Relaxed structures: Fd-3m Lu2Ti2O7(100) on P213 RuGe(100)

1 cell of Lu2Ti2O7(100) on 2 of RuGe(100), with [01-1] along [011]; the film is strained by −2.5% and −2.5% in the plane and +1.8% along its normal. The learned potential PET-MAD placed the film on the substrate, for up to three pairs of terminations. DFT then relaxed up to 6 Å on each side of the interface, with the rest of the substrate held and the rest of the film rigid, and the same atoms of each slab alone.

The strained slab of Fd-3m Lu2Ti2O7(100) alone (16 Lu, 56 O and 16 Ti atoms), relaxed in r2SCAN+rVV10:
88
Lattice="4.8428 4.8428 0 -4.8428 4.8428 0 0 0 35.84" pbc="T T F"
O -1.509 3.065 6.846
O 1.138 5.714 6.844
Lu 0.135 4.071 7.792
Ti 2.226 6.82 7.758
O 1.27 7.774 9.049
O -0.994 2.316 9.158
O -0.912 5.117 9.221
O 1.889 5.195 9.156
O 1.626 2.577 9.428
Ti 0.245 1.55 10.227
Ti 2.658 3.957 10.226
O 4.337 4.711 10.152
Lu -2.077 3.82 10.369
Lu 0.388 6.276 10.372
O -3.328 5.445 11.572
O -1.238 7.53 11.576
O -0.491 2.463 11.69
O 1.744 4.696 11.687
O 1.584 7.464 11.744
O -0.82 5.024 12.086
Ti -2.088 6.289 12.754
Ti 0.384 3.824 12.892
Lu 0.402 8.641 12.957
Lu 2.709 6.346 13.054
O 1.57 2.635 13.752
O -2.872 5.047 14.141
O 1.166 5.066 14.142
O 3.991 5.056 14.149
O -0.84 3.035 14.158
O -0.86 7.079 14.158
O 1.572 7.479 14.546
Lu 0.358 1.423 15.415
Ti -2.061 3.846 15.414
Lu 2.777 3.845 15.414
Ti 0.359 6.268 15.412
O -0.85 5.058 16.282
O -1.251 2.646 16.686
O 1.569 2.634 16.68
O -3.283 4.653 16.671
O 1.582 5.46 16.669
O -0.454 7.466 16.688
O 3.991 5.054 17.078
Lu 0.361 3.848 17.943
Lu -2.064 6.266 17.944
Ti 2.781 6.269 17.943
Ti 0.356 8.686 17.943
O 1.57 7.478 18.811
O -0.86 2.236 19.217
O 1.971 5.047 19.2
O -3.677 5.066 19.201
O -0.852 5.056 19.208
O -0.84 7.878 19.217
O 1.572 2.636 19.605
Ti 0.359 1.425 20.471
Lu -2.066 3.845 20.473
Ti 2.782 3.846 20.473
Lu 0.358 6.265 20.473
O 3.992 5.058 21.34
O -0.454 2.623 21.747
O 1.56 4.653 21.729
O -3.261 5.46 21.728
O -1.251 7.488 21.744
O 1.568 7.476 21.738
O -0.852 5.054 22.137
Ti -2.068 6.278 22.901
Lu 0.346 8.708 22.961
Ti 0.35 3.846 23.097
Lu 2.77 6.272 23.052
O 1.581 2.624 23.733
O 4.013 5.036 24.191
O -2.875 5.07 24.232
O -0.864 7.081 24.238
O -0.816 3.025 24.427
O 1.183 5.021 24.423
O 1.622 7.427 24.746
Lu 0.368 1.411 25.543
Lu 2.797 3.841 25.546
Ti -2.175 4.019 25.517
Ti 0.188 6.377 25.518
O -0.816 5.02 26.425
O 1.586 2.621 26.736
O -3.392 4.555 26.726
O -0.352 7.591 26.733
O 3.688 5.363 26.883
Lu -2.155 6.371 28.088
Ti -0.121 9.173 28.122
O -3.819 5.368 29.044
O -1.161 8.031 29.045

The interface (40 Ge, 16 Lu, 56 O, 40 Ru and 16 Ti atoms), relaxed in r2SCAN+rVV10:
168
Lattice="4.8428 4.8428 0 -4.8428 4.8428 0 0 0 60.48" pbc="T T F"
Ge 0.853 3.149 7.379
Ge 0.853 7.992 7.379
Ru -3.267 5.581 7.478
Ru 1.576 5.581 7.478
Ge -0.852 5.588 8.104
Ge 3.991 5.588 8.104
Ru -1.673 3.103 8.363
Ru -1.673 7.946 8.363
Ru 0.627 4.194 9.683
Ru 0.627 9.036 9.683
Ge 1.654 1.68 9.769
Ge 1.654 6.523 9.769
Ge -1.631 4.062 10.631
Ge 3.212 4.062 10.631
Ru -0.614 1.804 10.791
Ru -0.613 6.646 10.791
Ru -3.036 5.476 12.022
Ru 1.807 5.476 12.022
Ge 0.792 3.213 12.206
Ge 0.792 8.056 12.206
Ge -0.792 0.792 13.043
Ge -0.792 5.635 13.043
Ru -1.8 3.042 13.214
Ru 3.042 3.042 13.214
Ru -4.222 4.222 14.456
Ru 0.621 4.222 14.456
Ge 1.629 1.629 14.627
Ge 1.63 6.472 14.627
Ge -1.629 4.051 15.465
Ge 3.213 4.051 15.465
Ru -0.621 1.8 15.636
Ru -0.621 6.643 15.636
Ru -3.042 5.464 16.878
Ru 1.8 5.464 16.878
Ge 0.792 3.213 17.049
Ge 0.792 8.056 17.049
Ge -0.792 0.792 17.886
Ge -0.792 5.635 17.886
Ru -1.8 3.042 18.057
Ru 3.042 3.042 18.057
Ru -4.222 4.222 19.299
Ru 0.621 4.222 19.299
Ge 1.629 1.629 19.47
Ge 1.63 6.472 19.47
Ge -1.629 4.051 20.308
Ge 3.213 4.051 20.308
Ru -0.621 1.8 20.479
Ru -0.621 6.643 20.479
Ru -3.042 5.464 21.721
Ru 1.8 5.464 21.721
Ge 0.792 3.213 21.892
Ge 0.792 8.056 21.892
Ge -0.792 0.792 22.729
Ge -0.792 5.635 22.729
Ru -1.8 3.042 22.9
Ru 3.042 3.042 22.9
Ru -4.222 4.222 24.142
Ru 0.621 4.222 24.142
Ge 1.629 1.629 24.313
Ge 1.63 6.472 24.313
Ge -1.626 4.068 25.164
Ge 3.213 4.066 25.157
Ru -0.619 1.802 25.305
Ru -0.621 6.643 25.311
Ru 1.799 5.484 26.534
Ru -3.044 5.485 26.551
Ge 0.762 3.236 26.722
Ge 0.794 8.046 26.712
Ru 3.047 3.093 27.647
Ge -0.788 5.638 27.637
Ge 4.031 5.622 27.616
Ru -1.799 3.082 27.656
Ru -4.122 4.141 28.949
Ru 0.714 4.214 28.953
Ge -3.186 6.467 29.117
Ge 1.636 6.537 29.327
Ru -0.746 1.733 29.946
Ge 3.101 4.169 29.903
Ge -1.581 4.131 29.992
Ru -0.856 6.68 30.072
O 0.533 1.303 31.381
Ti -2.602 6.707 32.064
Lu 0.359 8.878 32.213
O -0.703 6.792 32.461
O 1.668 3.187 33.054
O -2.989 5.352 33.241
O -0.918 3.561 33.289
O 3.922 5.063 33.388
O 1.274 7.669 33.739
Lu 0.096 1.915 34.166
Ti -2.172 3.981 34.442
Ti -0.046 6.483 34.374
Lu 2.572 4.224 34.693
O -1.14 5.27 35.464
O 1.274 5.724 35.479
O -0.789 7.692 35.483
O -1.476 2.711 35.688
O 1.263 2.842 35.738
O -3.608 4.825 35.745
O 3.539 5.115 36.417
Ti 0.09 8.869 36.944
Lu -0.029 3.906 37.033
Lu -2.472 6.372 36.975
Ti 2.395 6.431 36.985
O 1.193 7.608 37.84
O -1.22 2.363 38.229
O -4.05 5.175 38.246
O -1.228 5.186 38.237
O 1.591 5.194 38.246
O -1.238 8.011 38.23
O 1.192 2.762 38.634
Ti -0.019 1.552 39.502
Lu -2.438 3.976 39.503
Ti 2.402 3.975 39.5
Lu -0.017 6.4 39.502
O 3.612 5.185 40.37
O -0.826 2.774 40.758
O 1.204 4.788 40.776
O -3.661 5.586 40.774
O -1.633 7.595 40.757
O 1.194 7.609 40.767
O -1.227 5.186 41.166
Ti -0.016 3.978 42.031
Ti -2.442 6.396 42.031
Lu 2.404 6.398 42.032
Lu -0.021 8.817 42.031
O 1.193 2.765 42.898
O -1.238 3.169 43.289
O -3.252 5.194 43.305
O 0.793 5.175 43.305
O 3.614 5.186 43.296
O -1.22 7.206 43.287
O 1.192 7.605 43.693
Lu -0.017 1.557 44.561
Ti -2.441 3.975 44.559
Lu 2.405 3.976 44.561
Ti -0.019 6.395 44.561
O -1.231 5.185 45.428
O -1.633 2.752 45.816
O 1.194 2.766 45.826
O -3.639 4.788 45.834
O 1.182 5.586 45.832
O -0.826 7.617 45.817
O 3.616 5.186 46.224
Lu -0.032 4.082 47.016
Lu -2.454 6.338 47.048
Ti 2.431 6.334 47.146
Ti -0.082 8.761 47.112
O 1.244 7.647 47.686
O 1.625 5.005 48.206
O 0.869 2.603 48.34
O -1.396 5.017 48.43
O -1.295 7.774 48.396
O -4.253 4.948 48.725
O -1.455 2.098 48.799
Ti 2.171 3.744 49.458
Lu -2.74 3.639 49.615
Ti 0.094 1.545 49.734
Lu -0.791 6.271 50.088
O 1.881 2.083 50.457
O 3.406 4.649 50.471
O 0.718 4.556 50.559
O 0.979 7.212 50.879
O -1.697 4.704 51.373
O -0.713 2.091 51.559
Lu 2.188 5.772 51.783
Ti -0.221 3.856 51.974
O 0.89 4.654 53.118

The strained slab of Fd-3m Lu2Ti2O7(100) alone (16 Lu, 56 O and 16 Ti atoms), relaxed in r2SCAN+rVV10:
88
Lattice="4.8428 4.8428 0 -4.8428 4.8428 0 0 0 35.84" pbc="T T F"
O -3.166 5.54 6.881
Ti -2.343 6.648 8.016
Lu 0.615 9.068 8.202
O -0.572 7.131 8.434
O 1.654 3.268 8.65
O 4.04 5.395 9.152
O -3.018 5.697 9.429
O -0.541 4.497 9.522
O 1.723 7.852 9.495
Lu 0.116 2.332 9.922
Ti -0.005 6.299 10.237
Lu 2.749 4.273 10.377
Ti -2.194 4.23 10.507
O 1.442 5.792 11.233
O -0.557 7.843 11.176
O -1.375 2.85 11.571
O 1.373 2.947 11.553
O -1.061 5.52 11.631
O -3.465 4.789 11.762
O 3.579 5.147 12.268
Ti 2.465 6.48 12.837
Ti 0.05 8.807 12.809
Lu 0.042 3.994 12.921
Lu -2.542 6.412 12.954
O 1.203 7.62 13.728
O -1.21 2.376 14.117
O -4.04 5.187 14.134
O -1.218 5.199 14.126
O 1.601 5.207 14.135
O -1.228 8.024 14.118
O 1.202 2.775 14.522
Ti -0.009 1.565 15.391
Lu -2.428 3.989 15.391
Ti 2.412 3.988 15.389
Lu -0.007 6.412 15.39
O 3.622 5.197 16.258
O -0.816 2.787 16.647
O -1.623 7.608 16.646
O 1.214 4.801 16.664
O -3.651 5.598 16.662
O 1.204 7.621 16.656
O -1.217 5.199 17.054
Ti -0.006 3.99 17.919
Ti -2.432 6.409 17.919
Lu 2.414 6.411 17.921
Lu -0.011 8.829 17.919
O 1.203 2.777 18.787
O -1.228 3.181 19.177
O -3.242 5.207 19.193
O 0.803 5.187 19.193
O 3.624 5.199 19.184
O -1.21 7.219 19.176
O 1.202 7.617 19.581
Lu -0.007 1.57 20.449
Ti -2.431 3.988 20.447
Lu 2.415 3.989 20.45
Ti -0.009 6.408 20.449
O -1.22 5.197 21.316
O -1.623 2.765 21.704
O 1.204 2.778 21.714
O -3.629 4.801 21.723
O 1.192 5.598 21.721
O -0.816 7.63 21.705
O 3.626 5.199 22.113
Lu -0.022 4.095 22.904
Lu -2.444 6.351 22.936
Ti 2.441 6.346 23.035
Ti -0.072 8.773 23
O 1.254 7.66 23.574
O 1.635 5.018 24.094
O 0.879 2.615 24.228
O -1.386 5.03 24.318
O -1.285 7.787 24.284
O -4.243 4.961 24.613
O -1.445 2.11 24.687
Ti 2.182 3.756 25.346
Lu -2.73 3.652 25.503
Ti 0.104 1.557 25.622
Lu -0.781 6.283 25.976
O 1.891 2.096 26.345
O 0.728 4.569 26.447
O 3.416 4.661 26.359
O 0.989 7.224 26.767
O -1.688 4.716 27.261
O -0.703 2.103 27.447
Lu 2.198 5.784 27.671
Ti -0.211 3.868 27.862
O 0.9 4.667 29.006
